Relaxed structures from a DFT study of the MnP-type NiSi(010) / one sheet of graphene / MnP-type NiSi(010) junction

They can include metastable forms and reference structures, such as a clean host or a free molecule. Learned potentials proposed many of the starting structures, and made any amorphous part.

The stack (C32Ni80Si80), relaxed in r2SCAN+rVV10 under constraints:
192
Lattice="5.0044 0 0 0 16.8285 0 0 0 41" pbc="T T F"
Si 4.994 0.262 6.5
Si 2.492 2.119 6.5
Ni 4.143 3.658 6.5
Ni 1.64 4.333 6.5
Si 4.994 5.872 6.5
Si 2.492 7.729 6.5
Ni 4.143 9.268 6.5
Ni 1.64 9.942 6.5
Si 4.994 11.481 6.5
Si 2.492 13.338 6.5
Ni 4.143 14.877 6.5
Ni 1.64 15.552 6.5
Ni 1.556 0.854 8.182
Ni 4.058 1.528 8.182
Si 0.704 3.067 8.182
Si 3.206 4.924 8.182
Ni 1.556 6.463 8.182
Ni 4.058 7.137 8.182
Si 0.704 8.677 8.182
Si 3.206 10.534 8.182
Ni 1.556 12.073 8.182
Ni 4.058 12.747 8.182
Si 0.704 14.286 8.182
Si 3.206 16.143 8.182
Si 4.994 0.262 9.864
Si 2.492 2.119 9.864
Ni 4.143 3.658 9.864
Ni 1.64 4.333 9.864
Si 4.994 5.872 9.864
Si 2.492 7.729 9.864
Ni 4.143 9.268 9.864
Ni 1.64 9.942 9.864
Si 4.994 11.481 9.864
Si 2.492 13.338 9.864
Ni 4.143 14.877 9.864
Ni 1.64 15.552 9.864
Si 0.725 8.561 11.408
Si 3.228 10.65 11.409
Ni 1.552 6.417 11.529
Ni 4.038 7.093 11.52
Ni 1.536 12.117 11.52
Ni 4.053 12.794 11.53
Ni 1.544 0.88 11.595
Ni 4.046 1.502 11.594
Si 0.654 3.107 11.613
Si 3.216 4.897 11.574
Si 0.713 14.313 11.573
Si 3.157 16.103 11.614
Ni 4.162 9.258 12.875
Ni 1.66 9.953 12.874
Si 2.459 7.808 13.142
Si 4.961 11.402 13.142
Si 5.004 0.235 13.31
Si 2.503 2.146 13.31
Ni 1.621 4.374 13.26
Si 0.052 6.045 13.313
Si 2.552 13.166 13.312
Ni 4.123 14.835 13.261
Ni 4.11 3.812 13.374
Ni 1.608 15.4 13.373
Ni 4.076 7.631 14.806
Si 0.821 9.159 14.829
Si 3.322 10.052 14.831
Ni 1.574 11.581 14.805
Si 0.677 3.047 14.939
Si 3.147 5.398 14.898
Si 0.644 13.815 14.899
Si 3.179 16.161 14.941
Ni 1.52 0.87 15.047
Ni 4.023 1.511 15.048
Ni 1.51 6.932 14.978
Ni 4.012 12.279 14.977
Ni 1.563 4.624 16.23
Ni 4.065 14.584 16.236
Ni 4.159 3.993 16.311
Ni 1.657 15.215 16.316
Si 4.924 6.202 16.398
Si 2.422 13.006 16.398
Si 2.484 2.482 16.491
Si 4.986 16.728 16.491
C 4.709 6.779 18.423
C 2.207 12.428 18.421
C 2.199 2.558 18.492
C 2.221 8.201 18.543
C 4.715 8.219 18.505
C 0.964 8.893 18.516
C 3.473 8.901 18.503
C 0.971 10.306 18.502
C 3.466 10.314 18.515
C 2.212 10.988 18.503
C 4.722 11.006 18.543
C 4.701 16.65 18.49
C 4.687 3.989 18.573
C 3.472 14.517 18.648
C 2.185 15.218 18.572
C 2.177 4.004 18.737
C 0.969 4.69 18.652
C 3.439 6.115 18.733
C 2.231 6.807 18.717
C 4.733 12.4 18.716
C 0.937 13.092 18.731
C 4.68 15.203 18.732
C 3.421 0.466 18.816
C 0.919 1.913 18.817
C 4.722 2.571 18.765
C 0.954 14.511 18.846
C 2.22 16.636 18.764
C 3.457 4.696 18.85
C 0.948 6.121 18.982
C 3.45 13.086 18.98
C 0.931 0.478 19.114
C 3.434 1.901 19.114
Si 0.692 5.985 21.011
Si 3.195 13.221 21.009
Si 0.663 0.079 21.051
Si 3.166 2.298 21.052
Ni 3.984 4.494 21.156
Ni 1.483 14.712 21.158
Ni 1.531 3.842 21.295
Ni 4.034 15.363 21.299
Ni 4.142 6.865 22.448
Ni 1.641 12.339 22.446
Si 4.802 9.101 22.545
Si 2.298 10.104 22.546
Ni 4.112 0.855 22.573
Ni 1.61 1.522 22.572
Si 4.932 3.045 22.582
Si 2.498 5.362 22.57
Ni 1.552 7.561 22.558
Ni 4.054 11.643 22.558
Si 5.001 13.84 22.569
Si 2.429 16.161 22.583
Ni 1.518 3.817 24.131
Si 0.593 6.057 24.143
Si 3.094 13.148 24.142
Ni 4.02 15.387 24.129
Si 0.644 0.19 24.232
Si 3.146 2.188 24.232
Ni 4.014 4.399 24.239
Ni 1.512 14.806 24.239
Si 3.158 7.793 24.255
Si 0.656 11.413 24.255
Ni 1.458 9.25 24.48
Ni 3.96 9.955 24.479
Ni 4.089 0.874 25.894
Ni 1.587 1.503 25.895
Si 4.984 3.111 25.871
Si 2.413 4.931 25.902
Ni 4.083 6.446 25.918
Ni 1.589 7.12 25.935
Ni 4.091 12.085 25.935
Ni 1.581 12.759 25.919
Si 4.914 14.274 25.901
Si 2.483 16.093 25.872
Si 4.902 8.604 26.006
Si 2.401 10.601 26.007
Si 0.639 0.26 27.597
Si 3.142 2.117 27.597
Ni 1.491 3.656 27.597
Ni 3.994 4.33 27.597
Si 0.639 5.869 27.597
Si 3.142 7.726 27.597
Ni 1.491 9.266 27.597
Ni 3.994 9.94 27.597
Si 0.639 11.479 27.597
Si 3.142 13.336 27.597
Ni 1.491 14.875 27.597
Ni 3.994 15.549 27.597
Ni 4.078 0.851 29.279
Ni 1.576 1.526 29.279
Si 4.93 3.065 29.279
Si 2.428 4.922 29.279
Ni 4.078 6.461 29.279
Ni 1.576 7.135 29.279
Si 4.93 8.674 29.279
Si 2.428 10.531 29.279
Ni 4.078 12.07 29.279
Ni 1.576 12.745 29.279
Si 4.93 14.284 29.279
Si 2.428 16.141 29.279
Si 0.639 0.26 30.961
Si 3.142 2.117 30.961
Ni 1.491 3.656 30.961
Ni 3.994 4.33 30.961
Si 0.639 5.869 30.961
Si 3.142 7.726 30.961
Ni 1.491 9.266 30.961
Ni 3.994 9.94 30.961
Si 0.639 11.479 30.961
Si 3.142 13.336 30.961
Ni 1.491 14.875 30.961
Ni 3.994 15.549 30.961

The stack (C32Ni80Si80), relaxed in r2SCAN+rVV10 under constraints:
192
Lattice="5.0044 0 0 0 16.8285 0 0 0 41" pbc="T T F"
Si 4.994 0.262 6.5
Si 2.492 2.119 6.5
Ni 4.143 3.658 6.5
Ni 1.64 4.333 6.5
Si 4.994 5.872 6.5
Si 2.492 7.729 6.5
Ni 4.143 9.268 6.5
Ni 1.64 9.942 6.5
Si 4.994 11.481 6.5
Si 2.492 13.338 6.5
Ni 4.143 14.877 6.5
Ni 1.64 15.552 6.5
Ni 1.556 0.854 8.182
Ni 4.058 1.528 8.182
Si 0.704 3.067 8.182
Si 3.206 4.924 8.182
Ni 1.556 6.463 8.182
Ni 4.058 7.137 8.182
Si 0.704 8.677 8.182
Si 3.206 10.534 8.182
Ni 1.556 12.073 8.182
Ni 4.058 12.747 8.182
Si 0.704 14.286 8.182
Si 3.206 16.143 8.182
Si 4.994 0.262 9.864
Si 2.492 2.119 9.864
Ni 4.143 3.658 9.864
Ni 1.64 4.333 9.864
Si 4.994 5.872 9.864
Si 2.492 7.729 9.864
Ni 4.143 9.268 9.864
Ni 1.64 9.942 9.864
Si 4.994 11.481 9.864
Si 2.492 13.338 9.864
Ni 4.143 14.877 9.864
Ni 1.64 15.552 9.864
Si 0.729 8.593 11.436
Si 3.232 10.617 11.437
Ni 1.548 6.446 11.542
Ni 4.044 7.116 11.536
Ni 1.542 12.094 11.536
Ni 4.05 12.765 11.542
Ni 1.543 0.885 11.569
Ni 4.045 1.496 11.569
Si 0.635 3.112 11.586
Si 3.221 4.934 11.554
Si 0.719 14.276 11.554
Si 3.137 16.097 11.587
Ni 4.174 9.252 12.942
Ni 1.671 9.958 12.941
Si 0.01 0.199 13.231
Si 2.514 2.181 13.232
Ni 1.615 4.384 13.2
Si 2.467 7.808 13.192
Si 4.97 11.401 13.191
Ni 4.117 14.824 13.202
Ni 4.101 3.854 13.353
Si 0.086 6.102 13.362
Si 2.586 13.107 13.361
Ni 1.598 15.357 13.354
Si 0.686 3.025 14.813
Si 3.111 5.45 14.827
Si 0.608 13.76 14.828
Si 3.189 16.182 14.814
Ni 1.539 0.861 14.918
Ni 4.041 1.517 14.92
Ni 4.074 7.639 14.916
Si 0.792 9.211 14.907
Si 3.293 9.998 14.907
Ni 1.571 11.571 14.916
Ni 1.511 6.993 15.076
Ni 4.012 12.217 15.074
Ni 4.113 3.928 16.079
Ni 1.596 4.531 16.134
Ni 4.098 14.677 16.138
Ni 1.611 15.281 16.08
Si 2.497 2.449 16.334
Si 4.999 16.758 16.336
Si 4.931 6.02 16.364
Si 2.427 13.188 16.364
C 2.487 0.468 19.498
C 4.988 0.47 19.492
C 2.486 1.878 19.493
C 4.989 1.879 19.498
C 1.234 2.574 19.507
C 3.739 2.575 19.506
C 1.234 3.982 19.529
C 3.738 3.983 19.517
C 2.487 4.678 19.523
C 4.988 4.676 19.544
C 4.99 13.091 19.547
C 2.485 14.5 19.54
C 4.989 14.498 19.519
C 1.236 15.193 19.514
C 3.737 15.194 19.526
C 1.237 16.601 19.506
C 3.736 16.602 19.505
C 2.487 6.085 19.552
C 4.987 6.085 19.563
C 1.236 6.781 19.579
C 3.737 6.781 19.57
C 1.235 8.19 19.594
C 3.737 8.189 19.595
C 2.486 8.884 19.599
C 4.989 8.884 19.6
C 2.486 10.292 19.598
C 4.988 10.292 19.598
C 1.235 10.987 19.592
C 3.738 10.986 19.591
C 1.234 12.395 19.565
C 3.738 12.395 19.574
C 2.485 13.091 19.557
Si 4.011 2.445 22.727
Si 1.437 6.013 22.721
Si 3.938 13.161 22.719
Si 1.509 16.728 22.725
Ni 3.106 4.524 22.949
Ni 0.604 14.65 22.945
Ni 0.624 3.919 22.995
Ni 3.127 15.255 22.994
Ni 3.024 6.983 24.002
Ni 0.522 12.193 24.004
Ni 3.053 0.845 24.141
Ni 0.552 1.5 24.14
Ni 0.583 7.627 24.167
Si 2.303 9.199 24.174
Si 4.804 9.977 24.174
Ni 3.084 11.55 24.166
Si 2.202 3.007 24.257
Si 4.622 5.437 24.252
Si 2.12 13.74 24.251
Si 4.705 16.167 24.256
Ni 0.61 3.836 25.717
Si 1.602 6.084 25.715
Si 4.103 13.092 25.715
Ni 3.113 15.341 25.717
Si 1.527 0.187 25.836
Si 4.031 2.159 25.835
Ni 3.128 4.363 25.875
Si 3.979 7.792 25.888
Si 1.477 11.384 25.889
Ni 0.626 14.811 25.874
Ni 0.682 9.235 26.141
Ni 3.183 9.941 26.141
Ni 3.056 0.869 27.504
Ni 0.554 1.478 27.504
Si 2.148 3.094 27.489
Si 4.736 4.914 27.519
Ni 3.062 6.426 27.536
Ni 0.553 7.096 27.54
Ni 3.055 12.079 27.54
Ni 0.559 12.75 27.535
Si 2.233 14.262 27.52
Si 4.651 16.081 27.487
Si 2.242 8.573 27.642
Si 4.745 10.603 27.641
Si 1.504 0.245 29.212
Si 4.006 2.102 29.212
Ni 0.652 3.641 29.212
Ni 3.154 4.316 29.212
Si 1.504 5.855 29.212
Si 4.006 7.712 29.212
Ni 0.652 9.251 29.212
Ni 3.154 9.925 29.212
Si 1.504 11.464 29.212
Si 4.006 13.321 29.212
Ni 0.652 14.86 29.212
Ni 3.154 15.535 29.212
Ni 3.07 0.837 30.894
Ni 0.567 1.511 30.894
Si 2.218 3.05 30.894
Si 4.72 4.907 30.894
Ni 3.07 6.446 30.894
Ni 0.567 7.12 30.894
Si 2.218 8.66 30.894
Si 4.72 10.517 30.894
Ni 3.07 12.056 30.894
Ni 0.567 12.73 30.894
Si 2.218 14.269 30.894
Si 4.72 16.126 30.894
Si 1.504 0.245 32.576
Si 4.006 2.102 32.576
Ni 0.652 3.641 32.576
Ni 3.154 4.316 32.576
Si 1.504 5.855 32.576
Si 4.006 7.712 32.576
Ni 0.652 9.251 32.576
Ni 3.154 9.925 32.576
Si 1.504 11.464 32.576
Si 4.006 13.321 32.576
Ni 0.652 14.86 32.576
Ni 3.154 15.535 32.576

The stack (C32Ni80Si80), relaxed in r2SCAN+rVV10 under constraints:
192
Lattice="5.0044 0 0 0 16.8285 0 0 0 41" pbc="T T F"
Si 4.994 0.262 6.5
Si 2.492 2.119 6.5
Ni 4.143 3.658 6.5
Ni 1.64 4.333 6.5
Si 4.994 5.872 6.5
Si 2.492 7.729 6.5
Ni 4.143 9.268 6.5
Ni 1.64 9.942 6.5
Si 4.994 11.481 6.5
Si 2.492 13.338 6.5
Ni 4.143 14.877 6.5
Ni 1.64 15.552 6.5
Ni 1.556 0.854 8.182
Ni 4.058 1.528 8.182
Si 0.704 3.067 8.182
Si 3.206 4.924 8.182
Ni 1.556 6.463 8.182
Ni 4.058 7.137 8.182
Si 0.704 8.677 8.182
Si 3.206 10.534 8.182
Ni 1.556 12.073 8.182
Ni 4.058 12.747 8.182
Si 0.704 14.286 8.182
Si 3.206 16.143 8.182
Si 4.994 0.262 9.864
Si 2.492 2.119 9.864
Ni 4.143 3.658 9.864
Ni 1.64 4.333 9.864
Si 4.994 5.872 9.864
Si 2.492 7.729 9.864
Ni 4.143 9.268 9.864
Ni 1.64 9.942 9.864
Si 4.994 11.481 9.864
Si 2.492 13.338 9.864
Ni 4.143 14.877 9.864
Ni 1.64 15.552 9.864
Si 0.729 8.593 11.436
Si 3.232 10.618 11.437
Ni 1.548 6.446 11.541
Ni 4.044 7.115 11.536
Ni 1.542 12.095 11.535
Ni 4.05 12.765 11.542
Ni 1.543 0.885 11.569
Ni 4.045 1.496 11.569
Si 0.635 3.112 11.585
Si 3.222 4.934 11.554
Si 0.719 14.277 11.554
Si 3.138 16.098 11.587
Ni 4.174 9.252 12.94
Ni 1.671 9.958 12.939
Si 0.011 0.2 13.233
Si 2.515 2.179 13.233
Ni 1.615 4.383 13.199
Si 2.467 7.809 13.191
Si 4.969 11.401 13.19
Ni 4.117 14.825 13.201
Ni 4.101 3.853 13.353
Si 0.088 6.102 13.361
Si 2.588 13.108 13.361
Ni 1.598 15.358 13.353
Si 0.685 3.025 14.812
Si 3.112 5.453 14.824
Si 0.609 13.759 14.826
Si 3.188 16.183 14.814
Ni 1.539 0.861 14.922
Ni 4.041 1.518 14.923
Ni 4.075 7.641 14.913
Si 0.792 9.213 14.905
Si 3.293 9.997 14.905
Ni 1.572 11.57 14.914
Ni 1.512 6.996 15.076
Ni 4.013 12.215 15.074
Ni 4.113 3.93 16.079
Ni 1.596 4.534 16.125
Ni 4.097 14.675 16.13
Ni 1.611 15.279 16.081
Si 2.496 2.453 16.335
Si 4.998 16.756 16.338
Si 4.932 6.022 16.36
Si 2.428 13.186 16.362
C 0.256 0.482 19.504
C 2.758 0.479 19.501
C 0.255 1.892 19.5
C 2.758 1.89 19.503
C 1.505 2.588 19.501
C 4.011 2.587 19.507
C 1.506 3.996 19.518
C 4.011 3.995 19.522
C 0.257 4.688 19.532
C 2.758 4.691 19.534
C 2.758 6.099 19.549
C 0.256 14.509 19.536
C 2.759 14.512 19.535
C 1.508 15.205 19.524
C 4.008 15.204 19.521
C 1.509 16.613 19.509
C 4.007 16.612 19.503
C 0.257 6.098 19.554
C 1.51 6.795 19.559
C 4.008 6.795 19.551
C 1.509 8.202 19.564
C 4.01 8.202 19.563
C 0.257 8.896 19.566
C 2.759 8.897 19.565
C 0.257 10.303 19.566
C 2.759 10.304 19.565
C 1.508 10.998 19.563
C 4.011 10.999 19.564
C 1.506 12.405 19.552
C 4.012 12.406 19.56
C 0.256 13.101 19.551
C 2.76 13.102 19.555
Si 2.434 2.437 22.714
Si 0.004 6.005 22.693
Si 2.504 13.179 22.694
Si 4.936 16.747 22.716
Ni 3.335 4.518 22.916
Ni 0.832 14.665 22.921
Ni 0.818 3.913 22.983
Ni 3.32 15.27 22.985
Ni 3.422 6.98 23.979
Ni 0.918 12.201 23.978
Ni 3.391 0.849 24.134
Ni 0.89 1.507 24.136
Ni 0.858 7.625 24.136
Si 4.14 9.198 24.146
Si 1.637 9.983 24.146
Ni 3.359 11.556 24.137
Si 4.241 3.012 24.241
Si 1.824 5.436 24.228
Si 4.324 13.744 24.229
Si 1.739 16.172 24.243
Ni 0.829 3.839 25.7
Si 4.847 6.088 25.693
Si 2.342 13.093 25.693
Ni 3.331 15.342 25.701
Si 4.917 0.186 25.822
Si 2.417 2.168 25.823
Ni 3.316 4.372 25.853
Si 2.463 7.794 25.862
Si 4.965 11.387 25.861
Ni 0.813 14.811 25.854
Ni 0.757 9.237 26.112
Ni 3.258 9.943 26.111
Ni 3.387 0.871 27.484
Ni 0.884 1.482 27.485
Si 4.295 3.098 27.467
Si 1.708 4.92 27.5
Ni 3.382 6.431 27.511
Ni 0.886 7.101 27.518
Ni 3.388 12.079 27.518
Ni 0.88 12.749 27.511
Si 4.21 14.261 27.499
Si 1.793 16.083 27.468
Si 4.2 8.579 27.616
Si 1.698 10.602 27.617
Si 4.939 0.247 29.189
Si 2.437 2.104 29.189
Ni 0.787 3.644 29.189
Ni 3.289 4.318 29.189
Si 4.939 5.857 29.189
Si 2.437 7.714 29.189
Ni 0.787 9.253 29.189
Ni 3.289 9.927 29.189
Si 4.939 11.466 29.189
Si 2.437 13.324 29.189
Ni 0.787 14.863 29.189
Ni 3.289 15.537 29.189
Ni 3.373 0.839 30.871
Ni 0.871 1.513 30.871
Si 4.225 3.052 30.871
Si 1.723 4.909 30.871
Ni 3.373 6.448 30.871
Ni 0.871 7.123 30.871
Si 4.225 8.662 30.871
Si 1.723 10.519 30.871
Ni 3.373 12.058 30.871
Ni 0.871 12.732 30.871
Si 4.225 14.271 30.871
Si 1.723 16.128 30.871
Si 4.939 0.247 32.553
Si 2.437 2.104 32.553
Ni 0.787 3.644 32.553
Ni 3.289 4.318 32.553
Si 4.939 5.857 32.553
Si 2.437 7.714 32.553
Ni 0.787 9.253 32.553
Ni 3.289 9.927 32.553
Si 4.939 11.466 32.553
Si 2.437 13.324 32.553
Ni 0.787 14.863 32.553
Ni 3.289 15.537 32.553

The stack (C32Ni79Si79), relaxed in r2SCAN+rVV10 under constraints:
190
Lattice="5.0044 0 0 0 16.8285 0 0 0 41" pbc="T T F"
Si 4.994 0.262 6.5
Si 2.492 2.119 6.5
Ni 4.143 3.658 6.5
Ni 1.64 4.333 6.5
Si 4.994 5.872 6.5
Si 2.492 7.729 6.5
Ni 4.143 9.268 6.5
Ni 1.64 9.942 6.5
Si 4.994 11.481 6.5
Si 2.492 13.338 6.5
Ni 4.143 14.877 6.5
Ni 1.64 15.552 6.5
Ni 1.556 0.854 8.182
Ni 4.058 1.528 8.182
Si 0.704 3.067 8.182
Si 3.206 4.924 8.182
Ni 1.556 6.463 8.182
Ni 4.058 7.137 8.182
Si 0.704 8.677 8.182
Si 3.206 10.534 8.182
Ni 1.556 12.073 8.182
Ni 4.058 12.747 8.182
Si 0.704 14.286 8.182
Si 3.206 16.143 8.182
Si 4.994 0.262 9.864
Si 2.492 2.119 9.864
Ni 4.143 3.658 9.864
Ni 1.64 4.333 9.864
Si 4.994 5.872 9.864
Si 2.492 7.729 9.864
Ni 4.143 9.268 9.864
Ni 1.64 9.942 9.864
Si 4.994 11.481 9.864
Si 2.492 13.338 9.864
Ni 4.143 14.877 9.864
Ni 1.64 15.552 9.864
Si 0.735 8.582 11.436
Si 3.213 10.631 11.434
Ni 1.548 6.428 11.531
Ni 4.044 7.103 11.516
Ni 1.531 12.101 11.534
Ni 4.05 12.777 11.537
Ni 1.548 0.884 11.569
Ni 4.054 1.515 11.579
Si 0.657 3.128 11.604
Si 3.238 4.914 11.576
Si 0.711 14.294 11.565
Si 3.155 16.104 11.597
Ni 4.163 9.265 12.895
Ni 1.653 9.943 12.97
Si 2.482 7.793 13.146
Si 2.506 2.176 13.24
Ni 1.648 4.428 13.237
Si 4.957 11.41 13.191
Ni 4.122 14.833 13.241
Si 0.005 0.216 13.256
Si 0.01 6.038 13.339
Si 2.545 13.17 13.317
Ni 1.611 15.397 13.345
Ni 4.132 3.809 13.394
Si 0.779 3.069 14.846
Ni 4.027 7.59 14.796
Si 3.307 10.073 14.84
Ni 1.569 11.651 14.85
Ni 1.527 0.867 14.944
Ni 4.049 1.539 14.939
Si 3.183 5.346 14.947
Ni 1.494 6.813 14.856
Si 0.824 9.035 14.908
Si 0.619 13.871 14.907
Si 3.184 16.195 14.883
Ni 3.994 12.322 15.017
Ni 4.258 3.854 16.231
Ni 4.056 14.693 16.238
Si 2.485 2.508 16.332
Ni 1.631 15.342 16.283
Si 2.397 13.146 16.409
Si 4.961 0.023 16.452
C 4.615 4.328 18.201
C 0.878 5.039 18.209
C 0.872 6.457 18.238
C 2.12 2.905 18.325
C 2.101 4.365 18.328
C 3.355 5.047 18.272
C 3.37 6.456 18.269
C 2.127 7.147 18.294
C 4.622 7.149 18.274
C 4.641 0.156 18.448
C 4.63 8.547 18.399
C 2.13 8.551 18.402
C 0.881 9.234 18.456
C 3.381 9.24 18.47
C 2.135 12.753 18.503
C 4.645 2.936 18.553
C 0.89 10.639 18.556
C 3.386 10.642 18.58
C 2.134 11.318 18.589
C 4.646 11.341 18.623
C 2.121 15.562 18.561
C 2.16 0.165 18.717
C 3.356 0.83 18.739
C 0.853 2.278 18.674
C 3.404 14.859 18.66
C 4.663 12.735 18.781
C 0.872 13.43 18.778
C 4.613 15.554 18.786
C 0.892 14.857 18.869
C 0.869 0.854 19.041
C 3.363 2.29 18.984
C 3.38 13.433 19.021
Si 3.144 2.77 20.944
Si 0.627 0.499 20.991
Si 3.147 13.625 21.029
Si 0.678 6.395 21.128
Ni 1.44 15.121 21.121
Ni 4.003 15.769 21.234
Ni 1.515 4.302 21.346
Ni 4.002 4.917 21.3
Ni 4.096 7.362 22.41
Ni 4.077 1.266 22.492
Ni 1.601 1.931 22.502
Si 4.784 9.595 22.548
Ni 1.596 12.766 22.457
Si 2.4 16.57 22.535
Si 4.912 3.399 22.577
Si 2.499 5.815 22.625
Ni 1.526 8.028 22.554
Si 2.264 10.525 22.551
Ni 4.016 12.056 22.565
Si 4.961 14.271 22.553
Ni 1.494 4.224 24.107
Si 0.53 6.479 24.102
Si 3.062 13.58 24.134
Ni 3.987 15.818 24.101
Si 0.61 0.623 24.184
Si 3.112 2.571 24.196
Ni 3.988 4.785 24.218
Ni 1.478 15.234 24.209
Si 3.13 8.234 24.253
Si 0.62 11.839 24.26
Ni 1.426 9.683 24.493
Ni 3.928 10.385 24.501
Ni 4.059 1.282 25.876
Ni 1.558 1.91 25.872
Si 4.956 3.516 25.852
Si 2.382 5.341 25.879
Ni 4.051 6.858 25.897
Ni 1.556 7.531 25.904
Ni 4.059 12.517 25.924
Ni 1.546 13.193 25.907
Si 4.88 14.708 25.879
Si 2.447 16.51 25.85
Si 4.871 9.01 26
Si 2.366 11.039 26.007
Si 0.606 0.678 27.579
Si 3.108 2.536 27.579
Ni 1.458 4.075 27.579
Ni 3.96 4.749 27.579
Si 0.606 6.288 27.579
Si 3.108 8.145 27.579
Ni 1.458 9.684 27.579
Ni 3.96 10.358 27.579
Si 0.606 11.898 27.579
Si 3.108 13.755 27.579
Ni 1.458 15.294 27.579
Ni 3.96 15.968 27.579
Ni 4.044 1.27 29.261
Ni 1.542 1.944 29.261
Si 4.896 3.483 29.261
Si 2.394 5.34 29.261
Ni 4.044 6.879 29.261
Ni 1.542 7.554 29.261
Si 4.896 9.093 29.261
Si 2.394 10.95 29.261
Ni 4.044 12.489 29.261
Ni 1.542 13.163 29.261
Si 4.896 14.702 29.261
Si 2.394 16.559 29.261
Si 0.606 0.678 30.943
Si 3.108 2.536 30.943
Ni 1.458 4.075 30.943
Ni 3.96 4.749 30.943
Si 0.606 6.288 30.943
Si 3.108 8.145 30.943
Ni 1.458 9.684 30.943
Ni 3.96 10.358 30.943
Si 0.606 11.898 30.943
Si 3.108 13.755 30.943
Ni 1.458 15.294 30.943
Ni 3.96 15.968 30.943
